Relaxed surfaces of CsIn2SbAs (Pmmn)

Miller indices refer to the conventional cell with roughly a = 5.0 Å, b = 4.5 Å, c = 14.5 Å. A slab's termination, or an adsorbate's site, needn't be the most stable one. Unless it was free, the lattice is the bulk crystal's, which may come from another functional.

A (001) slab (4 As, 4 Cs, 8 In and 4 Sb atoms), relaxed in PBEsol with the first 6 atoms held:
20
Lattice="6.7505 0 0 0.7912 6.7039 0 0 0 31.0623" pbc="T T F"
As 1.688 0 13.108
As 5.458 3.352 13.108
Cs 5.063 0 15.092
Cs 2.083 3.352 15.092
Sb 1.688 0 17.263
Sb 5.458 3.352 17.263
Cs 1.688 0 8.575
As 5.063 0 10.176
As 2.083 3.352 10.176
In 6.919 1.709 11.486
In 3.998 4.995 11.486
In 3.573 1.676 11.787
In 0.594 5.028 11.787
In 3.572 1.675 18.821
In 0.595 5.029 18.821
In 0.216 1.656 19.129
In 3.95 5.048 19.129
Sb 5.063 0 20.688
Sb 2.083 3.352 20.688
Cs 5.458 3.352 22.302

A (001) slab (2 As, 2 Cs, 4 In and 2 Sb atoms), relaxed in PBEsol with the first 3 atoms held:
10
Lattice="4.4848 0 0 0 5.0453 0 0 0 28.8904" pbc="T T F"
Cs 1.121 1.261 13.799
As 3.364 3.784 15.783
In 3.364 1.261 17.084
Sb 1.121 1.261 8.312
In 1.121 3.784 9.87
In 3.364 1.261 10.16
Sb 3.364 3.784 11.785
In 1.121 3.784 17.38
As 1.121 1.261 18.755
Cs 3.364 3.784 20.264

A (102) slab (12 As, 12 Cs, 24 In and 12 Sb atoms), relaxed in PBEsol:
60
Lattice="8.9697 0 0 4.4848 17.8154 0 0 0 28.4367" pbc="T T F"
In 1.127 3.84 7.762
As 3.253 11.685 7.905
As 7.982 11.703 7.922
In 5.638 4.383 8.539
In 5.613 12.6 8.539
In 10.116 13.561 8.503
Cs 10.103 8.846 8.612
Cs 5.615 8.589 8.729
Sb 3.186 5.593 9.143
Sb 8.081 5.601 9.17
Sb 5.632 1.553 9.411
Sb 1.125 1.239 9.493
In 3.264 2.973 10.364
In 7.98 2.987 10.41
In 3.247 11.755 10.555
In 7.991 11.788 10.572
Cs 7.884 16.068 10.606
Cs 12.312 16.08 10.647
As 5.607 13.022 11.355
As 7.887 9.228 11.699
As 10.119 13.023 11.722
As 3.352 9.193 11.756
In 1.144 1.288 12.412
In 5.619 1.448 12.384
Cs 5.607 6.099 12.497
Cs 10.117 6.125 12.487
In 5.603 10.542 12.589
In 10.122 10.508 12.714
Sb 3.332 3.031 13.316
Sb 7.913 2.936 13.384
Sb 5.676 16.498 13.849
Sb 10.041 16.576 13.786
In 7.846 9.024 14.455
In 3.394 8.992 14.583
Cs 3.393 13.439 14.672
Cs 7.851 13.402 14.686
In 7.858 0.242 14.761
In 3.374 0.432 14.75
As 5.646 10.337 15.417
As 7.849 6.51 15.453
As 10.08 10.303 15.47
As 3.39 6.512 15.818
Cs 5.651 3.461 16.525
Cs 1.114 3.469 16.557
In 9.976 7.747 16.601
In 5.752 7.779 16.618
In 9.971 16.543 16.762
In 5.746 16.568 16.805
Sb 7.847 0.17 17.728
Sb 3.389 0.498 17.666
Sb 9.867 13.946 18.027
Sb 5.825 13.959 18.039
Cs 3.383 10.95 18.438
In 3.384 6.939 18.634
Cs 7.863 10.691 18.559
In 12.328 15.146 18.598
In 7.853 5.978 18.676
As 9.988 7.836 19.252
As 5.744 7.852 19.268
In 7.867 15.73 19.458
